Relaxed point defects in Zr2Ni (I4/mcm)

Each is one defect in a periodic cell, named by the atoms that it adds and removes. Nearby atoms may have rearranged, and its site needn't be the most stable one. Unless it was free, the lattice is the bulk crystal's, which may come from another functional.

One Ni vacancy (Ni15Zr32), relaxed in r2SCAN:
47
Lattice="0 0 10.4907 6.4728 -6.4728 -5.2454 6.4728 6.4728 5.2454" pbc="T T T"
Zr 7.528 -4.314 -2.62
Ni 9.701 -3.228 -1.311
Zr 5.403 -4.293 -0.006
Zr 7.539 -2.165 0.005
Zr 4.271 -1.052 -0.003
Zr 10.787 -1.056 -0.003
Ni 3.231 -3.231 1.311
Ni 6.473 0 1.311
Zr 7.543 -4.293 2.629
Zr 5.407 -2.165 2.618
Zr 2.159 -1.056 2.626
Zr 8.675 -1.052 2.626
Zr 4.271 1.052 2.626
Zr 10.787 1.056 2.626
Zr 7.539 2.165 2.618
Ni 3.245 -3.228 3.934
Ni 6.473 0 3.934
Ni 9.701 3.228 3.934
Ni 0 0 4.024
Zr 5.417 -4.314 5.242
Zr 7.524 -2.202 5.242
Zr 10.765 -1.07 5.239
Zr 2.18 1.07 5.239
Zr 5.421 2.202 5.242
Zr 7.528 4.314 5.242
Zr 4.308 -1.066 5.25
Zr 8.638 1.066 5.25
Ni 3.242 -3.242 6.557
Ni 0 0 6.557
Ni 6.473 0 6.557
Ni 3.242 3.242 6.557
Zr 5.421 -2.202 7.871
Zr 2.18 -1.07 7.874
Zr 8.638 -1.066 7.863
Zr 4.308 1.066 7.863
Zr 10.765 1.07 7.874
Zr 7.524 2.202 7.871
Zr 5.417 4.314 7.871
Ni 0 0 9.089
Ni 6.473 0 9.179
Ni 3.245 3.228 9.179
Zr 2.159 1.056 10.488
Zr 8.675 1.052 10.487
Zr 5.407 2.165 10.496
Zr 7.543 4.293 10.485
Ni 3.231 3.231 11.802
Zr 5.403 4.293 13.12
